Relaxed point defects in GeSi2O6 (P42/mnm)

Each is one defect in a periodic cell, named by the atoms that it adds and removes. Nearby atoms may have rearranged, and its site needn't be the most stable one. Unless it was free, the lattice is the bulk crystal's, which may come from another functional.

O in place of one Si atom (Ge12O73Si23, charge -6), loosely relaxed in r2SCAN+rVV10:
108
Lattice="-4.2495 8.499 0 -4.2495 -4.2495 -8.2053 -4.2495 -4.2495 8.2053" pbc="T T T"
Ge -8.449 4.055 -7.848
O -5.187 -3.345 -6.873
Si -6.32 -2.167 -6.857
Si -6.58 2.231 -6.867
O -7.17 3.773 -6.66
O -9.847 2.881 -5.571
O -2.96 -2.754 -5.499
O -5.535 -1.243 -5.537
Si -4.278 0.03 -5.465
O -7.247 1.28 -5.488
Ge -6.294 -2.165 -4.113
Ge -2.151 -2.102 -4.104
O -7.697 -0.796 -4.084
O -3.48 -0.712 -4.072
O -9.297 0.762 -4.063
O -5.078 0.819 -4.08
Ge -10.573 2.167 -4.123
Ge -6.437 2.211 -4.095
O -5.078 -3.406 -3.982
O -7.672 3.435 -3.959
Si -4.253 -4.227 -2.831
Si -8.441 -4.231 -2.743
O -7.205 -2.938 -2.676
O -9.774 -1.261 -2.681
Si -8.471 0.01 -2.718
Si -4.299 0.044 -2.731
O -3.001 1.31 -2.667
Si -4.26 4.232 -2.687
O -5.547 -5.531 -2.638
O -2.97 -2.926 -2.636
O -5.562 -1.211 -2.642
O -7.209 1.259 -2.623
O -5.509 2.974 -2.63
O -9.181 -3.326 -1.534
O -7.644 -5.065 -1.417
O -5.11 -3.38 -1.402
Si -10.568 -2.145 -1.382
Si -6.37 -2.117 -1.369
Si -2.166 -2.082 -1.355
O -7.66 -0.84 -1.407
O -3.465 -0.816 -1.446
O -9.353 0.851 -1.416
O -5.119 0.875 -1.407
Si -2.116 2.123 -1.357
O -7.662 3.42 -1.4
O -3.45 3.382 -1.432
O -5.103 5.138 -1.416
Si -6.41 -6.362 -1.343
Si -6.381 2.172 -1.338
O -7.176 -7.098 0
O -9.846 -5.556 -0.027
O -5.576 -5.57 0.024
Ge -8.581 -4.187 0.005
Ge -4.268 -4.246 0.005
O -7.172 -2.879 0.01
O -2.965 -2.911 0.013
O -9.785 -1.373 -0.038
O -5.598 -1.307 0.01
O -1.572 -1.226 -0.006
Ge -8.537 0.009 0.026
Ge -4.252 0.032 0.008
O -7.184 1.347 0.02
O -2.982 1.389 -0.015
O -5.591 2.928 0.015
Ge -4.14 4.519 0.063
O -3.907 6.341 0.641
Si -6.428 -6.36 1.405
O -7.65 -5.007 1.413
O -5.122 -3.374 1.437
Si -6.384 -2.108 1.38
Si -2.153 -2.148 1.412
O -7.64 -0.825 1.444
O -3.48 -0.835 1.449
O -5.13 0.859 1.438
Si -6.376 2.165 1.369
O -3.415 3.443 1.443
O -9.329 -3.357 1.48
O -9.307 0.89 1.46
O -7.652 3.421 1.456
O -5.343 4.891 1.534
O -5.478 -5.446 2.698
O -3.092 -2.966 2.728
O -7.217 -2.938 2.699
O -9.667 -1.325 2.749
O -5.537 -1.255 2.693
Si -4.246 0.037 2.739
O -7.234 1.285 2.69
O -3.01 1.317 2.669
O -5.514 2.913 2.721
Si -4.267 -4.228 2.78
Si -8.537 -0.01 2.766
Si -4.265 4.243 2.755
Ge -6.37 -2.106 4.128
O -7.683 -0.757 4.132
O -3.46 -0.764 4.108
O -9.275 0.804 4.146
O -5.039 0.793 4.107
Ge -6.403 2.13 4.116
O -5.062 -3.444 4.155
O -7.718 3.479 4.156
O -2.977 -2.945 5.54
O -5.524 -1.241 5.541
O -7.206 1.273 5.532
O -5.549 -5.501 5.552
Si -4.262 -4.215 5.584
O -5.126 -3.376 6.785
O -7.642 3.404 6.816
O -6.673 0.922 7.98

O in place of one Si atom (Ge12O73Si23, charge -1, atomic moments summing to 0.9 μB), loosely relaxed in r2SCAN+rVV10:
108
Lattice="-4.2495 8.499 0 -4.2495 -4.2495 -8.2053 -4.2495 -4.2495 8.2053" pbc="T T T"
O -7.545 3.287 -6.959
O -5.208 -3.501 -6.842
O -4.832 -4.197 -5.689
O -5.581 -5.534 -5.588
O -2.921 -2.9 -5.569
O -5.542 -1.3 -5.545
Si -8.507 0.047 -5.473
Si -4.258 0.008 -5.463
O -7.229 1.27 -5.542
Ge -6.392 -6.372 -4.058
Ge -2.159 -2.16 -4.149
Ge -6.405 -2.091 -4.086
O -7.724 -0.767 -4.109
O -3.475 -0.771 -4.1
O -9.298 0.814 -4.101
O -5.061 0.805 -4.108
Ge -6.443 2.197 -4.113
O -7.717 3.424 -3.978
O -5.107 -3.343 -3.869
Si -8.455 4.223 -2.761
Si -8.491 -4.25 -2.728
O -7.268 -2.944 -2.654
O -9.747 -1.292 -2.689
O -5.553 -1.241 -2.653
Si -8.486 0.016 -2.722
Si -4.266 0.017 -2.748
O -7.208 1.253 -2.654
O -2.958 1.272 -2.67
O -5.5 2.96 -2.661
O -7.203 5.538 -2.662
O -5.552 -5.539 -2.644
O -5.084 5.104 -1.451
O -7.653 -5.095 -1.419
O -9.344 -3.437 -1.437
O -5.101 -3.406 -1.411
Si -6.369 -2.132 -1.364
Si -2.125 -2.111 -1.407
O -7.639 -0.841 -1.426
O -3.408 -0.833 -1.44
O -9.355 0.84 -1.423
O -5.091 0.859 -1.428
Si -6.374 2.131 -1.377
O -7.649 3.396 -1.399
O -3.384 3.388 -1.436
Si -6.382 -6.377 -1.348
O -7.177 -7.151 0.004
O -9.823 -5.624 0.028
Ge -4.267 -4.259 -0.003
Ge -8.493 -4.25 0.012
O -7.163 -2.905 0.004
O -2.929 -2.914 -0.03
O -9.758 -1.394 -0.047
O -5.586 -1.332 0.003
Ge -12.634 -0.094 -0.008
Ge -8.49 -0.009 0
Ge -4.261 0.003 -0.013
O -7.15 1.338 0.002
O -2.936 1.352 0.008
O -9.84 2.906 0.018
O -5.572 2.917 -0.001
Ge -4.249 4.266 -0.031
O -2.86 5.51 -0.049
O -5.594 7.152 -0.032
Si -10.626 -2.118 1.343
Si -2.161 -2.145 1.296
O -7.648 -5.063 1.432
O -9.354 -3.409 1.432
O -5.079 -3.381 1.431
Si -6.373 -2.122 1.373
O -7.632 -0.847 1.433
O -3.408 -0.841 1.41
O -9.319 0.842 1.416
O -5.096 0.851 1.429
Si -10.625 2.12 1.407
Si -6.375 2.136 1.365
Si -2.221 2.197 1.381
O -7.628 3.429 1.425
O -3.429 3.425 1.427
O -5.109 5.11 1.406
O -7.213 -2.965 2.675
O -2.947 -2.939 2.666
O -9.759 -1.288 2.665
O -5.514 -1.278 2.675
Si -8.517 -0.014 2.728
Si -4.261 -0.002 2.728
O -7.214 1.286 2.667
O -2.986 1.286 2.675
O -9.725 3.013 2.675
O -5.518 2.985 2.668
Si -8.501 4.244 2.731
O -5.018 -3.445 4.102
Ge -6.371 -2.128 4.106
O -7.693 -0.794 4.097
O -3.45 -0.778 4.101
O -9.267 0.781 4.102
O -5.037 0.778 4.098
Ge -6.37 2.129 4.091
O -7.686 3.482 4.096
O -5.529 -5.526 5.497
O -2.99 -2.977 5.548
O -5.506 -1.298 5.538
Si -8.492 -0.016 5.46
O -7.197 1.26 5.511
Si -8.509 4.232 5.466
O -7.622 3.366 6.719
O -5.083 -3.44 6.803
Si -6.355 -2.15 6.841
Si -6.342 2.094 6.817

O in place of one Si atom (Ge12O73Si23, charge -3, atomic moments summing to 0.9 μB), loosely relaxed in r2SCAN+rVV10:
108
Lattice="-4.2495 8.499 0 -4.2495 -4.2495 -8.2053 -4.2495 -4.2495 8.2053" pbc="T T T"
O -5.185 -3.284 -7.052
Si -6.404 2.152 -6.859
O -7.555 3.305 -6.922
O -4.9 -3.726 -5.78
O -5.543 -1.278 -5.554
Si -8.486 0.02 -5.461
Si -4.277 0.001 -5.468
O -7.22 1.256 -5.539
Ge -6.325 -2.175 -4.093
Ge -2.158 -2.154 -4.126
O -7.69 -0.811 -4.108
O -3.485 -0.774 -4.096
O -9.281 0.753 -4.085
O -5.063 0.808 -4.108
Ge -10.597 2.13 -4.118
Ge -6.453 2.198 -4.11
O -7.682 3.429 -3.972
O -5.093 -3.356 -3.773
Si -8.474 4.229 -2.783
Si -8.481 -4.245 -2.735
O -9.752 -1.305 -2.683
Si -8.466 -0.017 -2.734
Si -4.287 0.007 -2.742
O -2.974 1.275 -2.677
O -5.491 2.952 -2.655
Si -4.252 4.231 -2.742
O -7.276 -2.945 -2.641
O -5.567 -1.214 -2.634
O -7.2 1.236 -2.65
O -9.792 2.935 -2.64
O -7.181 5.543 -2.635
O -3.398 3.397 -1.452
O -7.659 -5.103 -1.423
O -9.347 -3.428 -1.447
O -5.1 -3.404 -1.364
Si -6.356 -2.143 -1.369
Si -2.12 -2.111 -1.371
O -7.642 -0.858 -1.42
O -3.407 -0.832 -1.431
O -9.341 0.821 -1.431
O -5.093 0.861 -1.421
Si -10.62 2.109 -1.368
Si -6.378 2.127 -1.379
O -7.644 3.395 -1.397
O -5.081 5.102 -1.439
O -9.88 -5.536 -0.033
Ge -8.502 -4.243 0.002
O -7.174 -2.904 0.006
O -9.765 -1.394 -0.045
O -5.594 -1.329 0.009
Ge -12.647 -0.094 0.027
Ge -8.49 -0.019 -0.005
Ge -4.257 -0.001 -0.005
O -11.392 1.334 -0.01
O -7.149 1.324 -0.001
O -2.97 1.38 -0.029
O -9.83 2.902 0.012
O -5.573 2.901 -0.003
Ge -8.5 4.246 0.004
Ge -4.25 4.254 -0.025
O -2.869 5.515 -0.046
O -7.159 5.584 0.008
O -5.589 7.151 -0.005
Si -2.199 2.197 1.341
O -7.659 -5.071 1.42
O -9.357 -3.4 1.429
O -5.107 -3.399 1.426
Si -6.37 -2.133 1.371
O -7.634 -0.856 1.434
O -3.419 -0.842 1.418
O -9.304 0.838 1.414
O -5.105 0.846 1.43
Si -10.607 2.126 1.396
Si -6.378 2.124 1.365
O -7.639 3.389 1.418
O -3.419 3.414 1.421
O -5.101 5.049 1.41
Si -6.376 6.339 1.391
O -11.358 1.361 2.639
O -5.605 7.069 2.645
O -7.223 -2.973 2.674
O -9.756 -1.29 2.667
O -5.519 -1.283 2.675
Si -8.519 -0.021 2.73
Si -4.234 0.003 2.729
O -7.217 1.272 2.671
O -2.994 1.297 2.651
O -9.719 3.022 2.68
O -5.52 2.963 2.67
Si -8.501 4.242 2.739
O -7.282 5.463 2.68
O -5.042 -3.463 4.116
Ge -6.37 -2.137 4.099
O -7.697 -0.8 4.096
O -3.459 -0.778 4.106
O -9.264 0.779 4.109
O -5.04 0.781 4.094
Ge -6.374 2.124 4.095
O -7.703 3.453 4.114
O -5.527 -5.522 5.519
Si -4.254 -4.254 5.478
O -5.519 -1.288 5.525
O -7.204 1.256 5.517
O -7.225 5.518 5.524
O -7.626 3.372 6.734
O -5.082 -3.421 6.786
Si -6.362 -2.141 6.821
Si -6.351 2.096 6.821

O in place of one Si atom (Ge12O73Si23, charge -5, atomic moments summing to 0.9 μB), loosely relaxed in r2SCAN+rVV10:
108
Lattice="-4.2495 8.499 0 -4.2495 -4.2495 -8.2053 -4.2495 -4.2495 8.2053" pbc="T T T"
Ge -4.251 -4.225 -7.958
O -5.22 -3.288 -6.845
Si -6.352 -2.128 -6.841
Si -6.514 2.317 -6.738
O -7.435 3.691 -6.679
O -9.834 2.889 -5.554
O -2.934 -2.783 -5.517
O -5.556 -1.208 -5.521
Si -4.302 0.045 -5.462
Si -8.504 0.018 -5.439
O -7.252 1.3 -5.44
Ge -6.289 -2.157 -4.103
Ge -2.167 -2.108 -4.103
O -7.706 -0.793 -4.073
O -3.491 -0.723 -4.078
O -9.304 0.765 -4.055
O -5.066 0.846 -4.07
Ge -10.57 2.177 -4.114
O -5.058 -3.38 -3.975
Ge -6.463 2.2 -4.046
O -7.68 3.441 -3.947
Si -4.249 -4.212 -2.821
Si -8.441 -4.221 -2.739
O -7.192 -2.939 -2.672
O -9.794 -1.255 -2.673
Si -8.491 0.001 -2.71
Si -4.281 0.039 -2.722
O -2.959 1.266 -2.675
Si -4.267 4.229 -2.712
O -5.545 -5.521 -2.627
O -2.953 -2.922 -2.619
O -5.556 -1.198 -2.626
O -7.221 1.247 -2.596
O -5.539 2.981 -2.628
O -9.156 -3.291 -1.527
O -3.512 3.271 -1.488
O -7.648 -5.064 -1.414
O -5.099 -3.369 -1.393
Si -6.367 -2.114 -1.363
O -7.68 -0.853 -1.396
O -3.419 -0.812 -1.413
O -9.367 0.846 -1.402
O -5.105 0.879 -1.404
Si -2.134 2.126 -1.36
O -7.659 3.423 -1.383
O -5.081 5.118 -1.409
Si -6.401 -6.344 -1.345
Si -2.12 -2.088 -1.337
Si -6.392 2.161 -1.333
O -7.173 -7.083 0.011
O -5.581 -5.555 0.033
O -9.851 -5.55 -0.036
Ge -8.58 -4.177 0
Ge -4.256 -4.227 0.009
O -7.168 -2.879 0.02
O -2.935 -2.888 0.024
O -9.847 -1.388 0
O -5.603 -1.299 0.017
O -1.397 -1.302 0.038
Ge -8.546 -0.005 0.024
Ge -4.252 0.032 0.016
O -7.18 1.344 0.027
O -2.984 1.394 -0.009
O -5.586 2.924 0.024
Ge -4.177 4.342 0.029
O -3.572 6.094 0.528
Si -6.418 -6.321 1.416
O -7.677 -4.995 1.42
O -5.113 -3.365 1.439
Si -6.382 -2.106 1.383
O -7.662 -0.831 1.447
O -3.45 -0.826 1.445
O -9.338 0.868 1.448
O -5.126 0.862 1.445
Si -6.385 2.156 1.379
Si -6.379 6.361 1.428
O -9.395 -3.342 1.458
O -7.647 3.428 1.451
O -3.401 3.437 1.455
O -5.27 4.946 1.511
O -5.48 -5.437 2.697
O -3.069 -2.968 2.722
O -7.23 -2.937 2.692
O -9.738 -1.275 2.739
O -5.537 -1.252 2.691
Si -4.233 0.042 2.743
O -7.241 1.29 2.68
O -3.016 1.329 2.686
O -5.519 2.936 2.709
Si -4.257 -4.219 2.775
Si -8.536 0.013 2.759
Ge -6.371 -2.106 4.124
O -7.712 -0.779 4.112
O -3.464 -0.765 4.113
O -9.285 0.804 4.134
O -5.039 0.798 4.108
Ge -6.392 2.137 4.108
O -7.712 3.486 4.144
O -5.051 -3.435 4.154
O -2.978 -2.941 5.546
O -5.534 -1.239 5.55
O -7.228 1.278 5.481
O -5.534 -5.502 5.551
Si -4.247 -4.225 5.556
O -5.104 -3.39 6.816
Si -6.376 2.115 6.819
O -7.652 3.409 6.816
O -6.723 0.741 7.715

O in place of one Si atom (Ge12O73Si23, charge +1, atomic moments summing to 0.9 μB), loosely relaxed in r2SCAN+rVV10:
108
Lattice="-4.2495 8.499 0 -4.2495 -4.2495 -8.2053 -4.2495 -4.2495 8.2053" pbc="T T T"
O -7.46 3.362 -6.965
O -5.215 -3.526 -6.839
O -4.849 -4.286 -5.711
O -5.585 -5.503 -5.605
O -2.935 -2.896 -5.564
O -5.541 -1.306 -5.545
Si -4.252 -0.003 -5.458
O -7.246 1.306 -5.54
Ge -6.436 -2.077 -4.099
O -7.734 -0.752 -4.112
O -3.465 -0.791 -4.105
O -9.305 0.829 -4.107
O -5.057 0.782 -4.104
Ge -6.401 2.173 -4.099
O -7.691 3.439 -3.986
O -5.055 -3.311 -3.886
O -5.536 -5.53 -2.665
O -7.254 -2.954 -2.664
O -9.76 -1.284 -2.682
O -5.545 -1.269 -2.665
Si -8.504 0.017 -2.726
Si -4.253 0.008 -2.739
O -7.218 1.265 -2.659
O -2.966 1.269 -2.673
O -5.496 2.959 -2.658
Si -8.442 4.221 -2.734
O -7.198 5.535 -2.67
Si -6.377 -6.374 -1.356
O -7.647 -5.1 -1.426
O -9.343 -3.424 -1.426
O -5.096 -3.409 -1.421
Si -6.374 -2.145 -1.36
Si -2.118 -2.113 -1.401
O -7.653 -0.847 -1.427
O -3.405 -0.842 -1.438
O -9.354 0.845 -1.419
O -5.102 0.844 -1.433
Si -6.368 2.129 -1.368
Si -2.119 2.109 -1.367
O -7.642 3.394 -1.399
O -3.387 3.398 -1.431
O -5.086 5.105 -1.448
O -7.175 -7.153 0.006
O -9.82 -5.632 0.032
Ge -8.492 -4.27 0.004
Ge -4.26 -4.254 -0.001
O -7.164 -2.929 0.01
O -2.928 -2.916 -0.039
O -9.797 -1.362 -0.022
O -5.593 -1.34 -0.001
Ge -12.679 -0.054 -0.039
Ge -8.476 0.005 0.002
Ge -4.268 0 -0.01
O -7.158 1.342 0.006
O -2.942 1.354 0.006
O -9.833 2.909 0.006
O -5.572 2.917 0.002
Ge -4.256 4.267 -0.024
O -2.872 5.532 -0.028
O -5.579 7.152 -0.025
Si -2.18 -2.148 1.282
O -7.643 -5.104 1.447
O -9.342 -3.431 1.432
O -5.078 -3.386 1.431
Si -10.586 -2.17 1.364
Si -6.373 -2.129 1.373
O -7.644 -0.852 1.429
O -3.412 -0.846 1.408
O -9.341 0.84 1.431
O -5.1 0.851 1.429
Si -10.591 2.132 1.376
Si -6.372 2.136 1.37
Si -2.237 2.203 1.379
O -7.632 3.428 1.428
O -3.431 3.438 1.434
O -5.111 5.128 1.409
O -7.218 -2.978 2.675
O -2.94 -2.93 2.661
O -9.749 -1.302 2.672
O -5.523 -1.279 2.673
Si -8.497 -0.017 2.735
Si -4.273 -0.005 2.726
O -7.222 1.284 2.666
O -2.981 1.278 2.674
O -9.731 3.002 2.672
O -5.525 2.989 2.67
Si -8.497 4.249 2.732
Si -4.281 4.296 2.73
O -5.018 -3.443 4.098
Ge -6.372 -2.127 4.105
O -7.697 -0.794 4.1
O -3.451 -0.779 4.099
O -9.28 0.782 4.094
O -5.04 0.783 4.098
Ge -10.613 2.121 4.086
Ge -6.372 2.127 4.093
O -7.687 3.483 4.094
Ge -2.165 -2.131 4.151
O -5.519 -5.517 5.511
O -5.512 -1.291 5.539
Si -8.489 -0.013 5.465
Si -4.252 0.001 5.474
O -7.21 1.265 5.512
Si -8.502 4.241 5.458
O -2.986 -2.977 5.554
O -7.626 3.378 6.734
O -5.091 -3.425 6.787
Si -6.359 2.091 6.813

O in place of one Ge atom (Ge11O73Si24, charge -2, atomic moments summing to 1.8 μB), loosely relaxed in r2SCAN+rVV10:
108
Lattice="-4.2495 8.499 0 -4.2495 -4.2495 -8.2053 -4.2495 -4.2495 8.2053" pbc="T T T"
O -4.598 -3.901 -7.947
O -5.107 -3.396 -6.751
Si -6.414 2.164 -6.837
O -7.589 3.338 -6.649
O -5.527 -1.297 -5.558
O -5.529 -5.53 -5.532
Si -8.498 0 -5.464
O -7.194 1.221 -5.512
Si -8.404 4.154 -5.487
O -7.22 5.527 -5.536
O -5.016 -3.486 -4.132
Ge -6.352 -2.15 -4.116
O -7.698 -0.808 -4.109
O -3.462 -0.794 -4.118
O -9.276 0.784 -4.102
O -5.044 0.758 -4.115
Ge -6.356 2.103 -4.106
O -7.684 3.435 -4.067
O -7.213 -2.974 -2.686
O -2.977 -2.975 -2.674
O -9.739 -1.293 -2.691
O -5.519 -1.289 -2.687
Si -8.491 -0.018 -2.736
Si -4.246 -0.003 -2.745
O -7.205 1.256 -2.676
O -3.028 1.304 -2.703
O -5.506 2.947 -2.677
O -9.773 2.974 -2.671
Si -8.493 4.243 -2.733
O -5.103 5.07 -1.454
O -7.66 -5.08 -1.441
O -9.348 -3.386 -1.435
O -5.098 -3.403 -1.445
Si -6.367 -2.133 -1.377
O -7.633 -0.856 -1.429
O -3.413 -0.844 -1.445
O -9.315 0.844 -1.445
O -5.104 0.833 -1.429
Si -6.373 2.12 -1.372
O -7.639 3.392 -1.44
O -3.404 3.395 -1.425
Si -6.359 6.381 -1.352
Si -10.635 2.111 -1.349
O -9.848 -5.584 -0.003
Ge -8.514 -4.24 -0.014
O -7.153 -2.918 -0.006
O -9.824 -1.344 0.003
O -5.572 -1.347 -0.006
Ge -8.517 -0.01 -0.004
Ge -4.238 -0.008 -0.006
O -7.162 1.334 0
O -2.92 1.34 -0.003
O -11.319 1.391 -0.001
O -9.785 2.95 -0.003
O -5.582 2.912 -0.002
Ge -8.495 4.244 0.004
Ge -4.257 4.284 -0.014
O -7.205 5.539 -0.004
O -2.911 5.577 0.001
O -5.645 7.07 -0.001
Si -10.621 2.109 1.34
Si -2.191 2.188 1.342
Si -6.36 6.371 1.343
O -7.651 -5.085 1.421
O -9.351 -3.405 1.424
O -5.098 -3.403 1.444
Si -6.367 -2.133 1.363
O -7.633 -0.851 1.418
O -3.412 -0.848 1.432
O -9.319 0.838 1.443
O -5.094 0.847 1.422
Si -6.377 2.127 1.37
O -7.643 3.397 1.447
O -3.422 3.408 1.421
O -5.099 5.076 1.443
O -2.959 1.276 2.648
Si -8.493 -4.248 2.713
O -7.224 -2.97 2.665
O -2.967 -2.968 2.67
O -9.719 -1.316 2.693
O -5.527 -1.275 2.665
Si -8.486 -0.016 2.732
Si -4.255 -0.004 2.728
O -7.208 1.267 2.671
O -9.777 2.963 2.666
O -5.517 2.965 2.672
Si -8.497 4.246 2.756
O -5.034 -3.467 4.105
Ge -6.354 -2.145 4.096
Ge -2.129 -2.125 4.106
O -7.695 -0.796 4.092
O -3.464 -0.778 4.097
O -9.283 0.773 4.097
O -5.026 0.807 4.083
Ge -10.616 2.12 4.101
Ge -6.385 2.136 4.108
O -7.71 3.461 4.102
O -2.957 -2.958 5.533
O -5.559 -1.225 5.503
Si -8.48 -0.011 5.462
Si -4.268 0.016 5.47
O -7.204 1.242 5.514
O -9.79 2.956 5.53
Si -8.479 4.228 5.59
O -5.179 -3.325 6.631
O -7.627 3.377 6.712
Si -6.365 -2.134 6.811
Si -6.455 2.207 6.838

O in place of one Ge atom (Ge11O73Si24, charge -4), loosely relaxed in r2SCAN+rVV10:
108
Lattice="-4.2495 8.499 0 -4.2495 -4.2495 -8.2053 -4.2495 -4.2495 8.2053" pbc="T T T"
Si -6.29 -2.199 -6.853
Si -6.41 2.2 -6.824
O -5.15 -3.382 -6.71
O -7.471 3.42 -6.618
Si -8.487 4.25 -5.652
O -2.97 -2.915 -5.552
O -5.538 -1.24 -5.527
Si -8.451 -0.05 -5.452
O -7.195 1.236 -5.509
O -9.763 2.937 -5.437
O -5.028 -3.459 -4.105
Ge -6.346 -2.154 -4.121
O -7.688 -0.809 -4.084
O -3.48 -0.76 -4.133
O -9.264 0.762 -4.086
O -5.058 0.81 -4.114
Ge -6.394 2.164 -4.112
O -7.694 3.479 -4.092
Ge -10.602 2.127 -4.048
Si -4.245 -4.246 -2.766
Si -4.286 0.037 -2.771
O -7.214 -2.968 -2.671
O -9.732 -1.29 -2.679
O -5.565 -1.253 -2.699
Si -8.488 -0.01 -2.725
O -7.211 1.287 -2.668
O -3.024 1.314 -2.701
O -5.512 2.982 -2.671
O -7.217 5.527 -2.714
O -9.758 2.986 -2.633
Si -2.15 -2.092 -1.458
O -3.533 -0.87 -1.535
O -7.659 -5.065 -1.44
O -9.342 -3.367 -1.429
O -5.064 -3.367 -1.442
Si -6.362 -2.116 -1.379
O -7.628 -0.838 -1.418
O -9.307 0.852 -1.431
O -5.115 0.859 -1.43
Si -6.36 2.136 -1.367
O -7.617 3.43 -1.435
O -3.411 3.414 -1.423
O -5.095 5.127 -1.432
Si -6.399 -6.384 -1.315
O -1.616 -0.868 -0.475
O -9.847 -5.557 -0.004
O -5.521 -5.522 -0.001
Ge -8.526 -4.238 -0.011
O -7.141 -2.904 -0.006
O -9.806 -1.337 0
O -5.561 -1.329 -0.006
Ge -8.517 0.004 0.006
Ge -4.181 -0.009 -0.022
O -11.352 1.395 -0.001
O -7.163 1.352 0.005
O -2.928 1.359 -0.028
O -5.573 2.919 0.002
Ge -8.456 4.282 0.001
Ge -4.222 4.277 0.02
O -7.122 5.622 -0.001
O -2.885 5.577 0.02
O -5.115 6.893 0.473
Si -6.399 -6.381 1.312
O -7.651 -5.05 1.419
O -9.341 -3.374 1.425
O -5.063 -3.372 1.432
Si -6.354 -2.115 1.363
O -3.365 -0.853 1.438
O -7.619 -0.835 1.418
O -9.317 0.846 1.447
O -5.082 0.83 1.407
Si -6.35 2.121 1.373
O -7.61 3.426 1.443
O -3.378 3.372 1.432
O -5.115 4.956 1.519
Si -6.321 6.324 1.456
O -5.514 -5.508 2.631
Si -8.517 -4.229 2.713
O -7.211 -2.951 2.662
O -9.67 -1.321 2.71
O -5.512 -1.261 2.664
Si -8.483 -0.01 2.74
Si -4.23 0.008 2.733
O -7.207 1.273 2.668
O -3.008 1.293 2.687
O -5.494 2.918 2.693
O -7.217 5.526 2.711
Si -8.491 4.25 2.765
Ge -6.371 -6.353 4.045
O -5.022 -3.444 4.089
Ge -6.345 -2.133 4.106
O -7.686 -0.777 4.099
O -3.464 -0.782 4.117
O -9.276 0.788 4.094
O -5.029 0.806 4.091
Ge -6.387 2.142 4.118
O -7.702 3.466 4.101
O -5.555 -5.519 5.433
O -5.582 -1.171 5.495
Si -8.477 0.009 5.479
Si -4.271 0.024 5.475
O -7.196 1.245 5.519
O -7.169 5.533 5.548
Si -4.25 -4.233 5.643
O -5.088 -3.223 6.612
O -7.632 3.358 6.705
Si -6.303 -2.155 6.821
Si -6.455 2.217 6.848

O in place of one Ge atom (Ge11O73Si24, charge -1, atomic moments summing to 0.9 μB), loosely relaxed in r2SCAN+rVV10:
108
Lattice="-4.2495 8.499 0 -4.2495 -4.2495 -8.2053 -4.2495 -4.2495 8.2053" pbc="T T T"
O -4.541 -3.952 -7.946
O -5.057 -3.443 -6.815
Si -6.399 2.15 -6.829
O -7.564 3.312 -6.609
O -5.517 -1.317 -5.574
O -5.525 -5.516 -5.529
O -2.981 -2.978 -5.534
Si -8.502 0.008 -5.458
O -7.188 1.21 -5.502
Si -8.379 4.13 -5.458
O -5.008 -3.493 -4.129
Ge -6.348 -2.155 -4.122
O -7.699 -0.814 -4.112
O -3.459 -0.796 -4.118
O -9.279 0.79 -4.099
O -5.039 0.751 -4.112
Ge -6.348 2.094 -4.099
O -7.678 3.429 -4.047
O -7.204 -2.98 -2.688
O -2.976 -2.971 -2.671
O -9.741 -1.291 -2.695
O -5.515 -1.297 -2.687
Si -8.496 -0.021 -2.735
Si -4.245 -0.008 -2.745
O -7.21 1.26 -2.667
O -3.02 1.3 -2.701
O -9.775 2.972 -2.668
O -5.512 2.953 -2.668
Si -8.494 4.244 -2.724
Si -6.401 -6.394 -1.367
O -7.661 -5.092 -1.441
O -9.347 -3.391 -1.437
O -5.093 -3.408 -1.427
Si -6.374 -2.128 -1.378
Si -2.107 -2.097 -1.37
O -7.638 -0.854 -1.43
O -3.405 -0.839 -1.443
O -9.339 0.839 -1.437
O -5.101 0.835 -1.43
Si -6.37 2.117 -1.366
O -7.645 3.398 -1.423
O -3.41 3.405 -1.424
O -5.103 5.098 -1.45
O -7.152 -7.13 0.012
O -9.847 -5.589 -0.002
Ge -8.509 -4.239 -0.017
O -7.155 -2.917 -0.007
O -9.829 -1.343 0.004
O -5.575 -1.344 -0.008
O -1.376 -1.344 0.011
Ge -8.519 -0.01 -0.002
Ge -4.245 -0.008 -0.006
O -7.163 1.333 0.001
O -2.918 1.343 -0.002
O -9.825 2.904 -0.003
O -5.582 2.917 0
Ge -8.495 4.244 0.005
Ge -4.267 4.296 -0.015
O -7.162 5.581 -0.003
O -2.915 5.582 0.003
Si -2.22 2.218 1.335
O -7.649 -5.09 1.422
O -9.348 -3.412 1.424
O -5.095 -3.406 1.428
Si -6.373 -2.126 1.358
Si -2.11 -2.111 1.365
O -7.636 -0.848 1.419
O -3.411 -0.848 1.432
O -9.341 0.833 1.441
O -5.092 0.848 1.423
Si -10.634 2.106 1.364
Si -6.376 2.126 1.367
O -7.65 3.404 1.432
O -3.433 3.418 1.419
O -5.097 5.102 1.443
O -2.938 1.265 2.63
Si -8.486 -4.25 2.712
O -7.219 -2.971 2.662
O -2.966 -2.963 2.67
O -9.708 -1.324 2.703
O -5.526 -1.281 2.661
Si -8.491 -0.016 2.734
Si -4.256 -0.009 2.726
O -7.215 1.275 2.666
O -9.78 2.961 2.665
O -5.524 2.974 2.666
Si -8.499 4.248 2.751
O -5.035 -3.467 4.099
Ge -6.358 -2.141 4.094
Ge -2.13 -2.12 4.108
O -7.695 -0.791 4.094
O -3.463 -0.78 4.096
O -9.29 0.777 4.098
O -5.022 0.804 4.079
Ge -10.619 2.12 4.102
Ge -6.382 2.134 4.104
O -7.71 3.461 4.088
O -5.539 -5.533 5.527
O -2.965 -2.962 5.53
O -5.554 -1.234 5.504
Si -8.482 -0.001 5.462
Si -4.265 0.016 5.47
O -7.207 1.244 5.51
Si -8.467 4.217 5.566
O -5.182 -3.32 6.619
O -7.626 3.377 6.696
Si -6.382 -2.117 6.81
Si -6.456 2.209 6.834
